Relaxed surfaces of Nb3B4 (Immm)

Miller indices refer to the conventional cell with roughly a = 3.2 Å, b = 3.3 Å, c = 14.2 Å. A slab's termination, or an adsorbate's site, needn't be the most stable one. Unless it was free, the lattice is the bulk crystal's, which may come from another functional.

A (112) slab (20 B and 15 Nb atoms), relaxed in r2SCAN:
35
Lattice="4.5605 0 0 -0.1109 7.4067 0 0 0 24.4698" pbc="T T F"
B 1.225 1.469 7.485
Nb 3.487 2.107 7.666
B 0.046 5.839 7.71
B 0.119 0.142 7.917
Nb 2.3 6.738 8.009
Nb 1.207 3.863 8.211
B 3.478 4.601 8.195
B 3.59 0.738 9.569
Nb 1.302 1.442 9.812
B 2.39 5.148 9.771
Nb 0.102 6.011 10.087
Nb 3.589 3.184 10.318
B 2.39 6.869 10.335
B 1.309 3.898 10.56
B 1.416 0.022 11.747
Nb 3.688 0.733 11.97
B 0.224 4.447 11.953
Nb 2.502 5.306 12.235
Nb 1.427 2.472 12.5
B 0.22 6.165 12.517
B 3.699 3.183 12.723
B 3.695 6.713 13.91
B 2.614 3.742 14.135
Nb 1.526 0.021 14.151
Nb 0.341 4.6 14.383
Nb 3.813 1.762 14.658
B 2.614 5.463 14.699
B 1.525 2.467 14.901
B 1.526 6.01 16.275
Nb 3.797 6.748 16.259
Nb 2.704 3.873 16.461
B 0.436 3.062 16.553
Nb 1.628 1.097 16.804
B 0.397 4.773 16.76
B 3.89 1.735 16.984

A (110) slab (20 B and 15 Nb atoms), relaxed in r2SCAN with the first 14 atoms held:
35
Lattice="4.5605 0 0 -2.2802 7.0478 0 0 0 25.0289" pbc="T T F"
B 3.587 1.864 10.806
Nb 1.306 2.607 10.806
Nb -0.974 4.441 10.806
B 1.306 5.184 10.806
Nb 0.222 0 11.945
B 2.502 0.905 11.945
B 0.222 6.142 11.945
B 1.417 1.864 13.084
Nb 3.698 2.607 13.084
Nb 1.417 4.441 13.084
B -0.863 5.184 13.084
Nb 2.613 0 14.223
B 0.333 0.905 14.223
B -1.948 6.142 14.223
B 2.306 0.845 7.486
B 0.026 6.203 7.486
Nb 0.005 0 7.585
B 1.215 1.932 8.325
B -1.065 5.115 8.325
Nb 3.496 2.59 8.558
Nb 1.216 4.458 8.558
Nb 2.385 0 9.728
B 0.118 0.905 9.685
B 2.399 6.142 9.685
Nb 1.528 2.628 15.332
Nb -0.752 4.42 15.332
B 3.797 1.862 15.364
B 1.517 5.186 15.364
Nb 0.442 0 16.474
B 2.725 0.89 16.653
B 0.445 6.158 16.653
B 1.621 1.958 17.567
Nb -0.628 2.631 17.571
Nb 1.652 4.417 17.571
B -0.66 5.09 17.567

A (015) slab (20 B and 15 Nb atoms), relaxed in r2SCAN:
35
Lattice="3.1454 0 0 1.5727 10.8547 0 0 0 24.1231" pbc="T T F"
B 1.573 5.774 7.457
B 3.146 9.986 7.525
Nb 1.573 3.409 7.709
B 3.145 5.142 7.828
Nb 3.146 0.849 7.938
Nb 3.145 7.564 7.862
B 1.573 9.353 7.879
B 1.573 1.658 9.539
B 1.573 8.216 9.519
Nb 1.572 5.867 9.779
Nb 3.146 10.045 9.936
Nb 3.146 3.398 10.06
B 3.145 7.592 10.236
B 3.145 1.031 10.273
B 1.573 4.153 11.731
B 1.573 10.718 11.666
Nb 1.573 8.356 11.895
Nb 1.573 1.703 12.062
Nb 3.145 5.905 12.228
B 3.145 10.107 12.393
B 3.145 3.542 12.457
B 3.145 2.374 13.85
B 1.573 6.668 13.887
Nb 3.145 0.007 14.063
Nb 1.572 4.215 14.187
Nb 3.146 8.393 14.344
B 1.573 1.748 14.584
B 3.145 6.044 14.604
Nb 3.145 2.556 16.185
B 3.145 4.907 16.245
Nb 1.573 6.696 16.261
B 1.573 9.118 16.295
Nb 3.146 10.851 16.414
B 1.573 4.275 16.598
B 3.145 8.486 16.666

A (114) slab (24 B and 18 Nb atoms), relaxed in r2SCAN:
42
Lattice="4.5605 0 0 2.0585 8.3917 0 0 0 25.327" pbc="T T F"
Nb 1.196 3.184 7.504
B 4.591 5.139 7.486
B 3.491 3.852 7.841
Nb 2.281 5.939 8.029
B 4.568 6.73 8.136
B 5.699 8.078 8.058
Nb 1.33 0.325 8.378
Nb 3.609 1.897 9.245
B 2.406 3.953 9.32
B 1.32 2.52 9.697
Nb 4.668 4.709 9.837
B 3.483 6.893 9.878
B 2.393 5.466 10.304
Nb 5.757 7.496 10.311
Nb 1.413 0.657 11.211
B 4.777 2.696 11.192
B 3.697 1.284 11.616
Nb 2.495 3.445 11.707
B 5.868 5.633 11.8
B 4.78 4.2 12.212
Nb 3.58 6.244 12.195
B 2.615 1.457 13.115
Nb 5.874 7.805 13.132
B 1.527 0.024 13.527
Nb 4.9 2.211 13.62
B 3.698 4.373 13.711
B 2.618 2.961 14.135
Nb 1.421 5 14.116
B 0.442 0.191 15.023
Nb 3.696 6.553 15.016
B 5.971 7.156 15.449
Nb 2.727 0.948 15.49
B 1.514 3.136 15.63
B 0.428 1.704 16.007
Nb 3.786 3.759 16.082
Nb 1.504 5.332 16.949
B 4.885 7.318 17.191
B 3.755 5.97 17.269
Nb 2.612 8.11 17.298
B 3.904 1.805 17.486
B 2.804 0.518 17.841
Nb 1.638 2.473 17.823

A (017) slab (24 B and 18 Nb atoms), relaxed in r2SCAN:
42
Lattice="3.1454 0 0 1.5727 13.5371 0 0 0 24.8393" pbc="T T F"
B 3.145 10.881 7.517
Nb 1.572 12.58 7.691
B 1.572 10.323 7.997
B 1.573 6.697 8.071
Nb 3.145 8.526 8.203
B 3.145 6.119 8.512
Nb 1.572 4.383 8.716
B 1.572 0.096 9.155
Nb 3.145 1.92 9.337
B 1.572 9.415 9.751
Nb 3.145 11.285 9.872
B 1.572 13.148 9.931
Nb 1.572 7.135 10.355
B 3.145 8.906 10.55
B 1.573 2.937 10.796
Nb 3.145 4.734 11.027
B 1.573 12.215 11.49
Nb 1.573 0.558 11.572
B 3.145 2.434 11.621
Nb 1.572 9.915 12.074
B 3.145 11.722 12.293
B 1.573 5.754 12.546
Nb 3.146 7.561 12.765
B 3.145 1.505 13.218
Nb 1.573 3.381 13.267
B 3.145 5.261 13.35
Nb 1.573 12.742 13.812
B 1.573 1.002 14.043
B 1.573 8.57 14.29
Nb 3.146 10.342 14.484
B 3.146 4.328 14.908
Nb 1.573 6.192 14.967
B 3.146 8.061 15.089
Nb 3.146 2.019 15.503
B 1.573 3.843 15.685
Nb 3.146 13.093 16.123
B 1.573 11.357 16.327
Nb 1.573 8.95 16.636
B 3.146 7.153 16.842
B 3.145 10.779 16.768
Nb 3.146 4.896 17.148
B 1.573 6.595 17.322
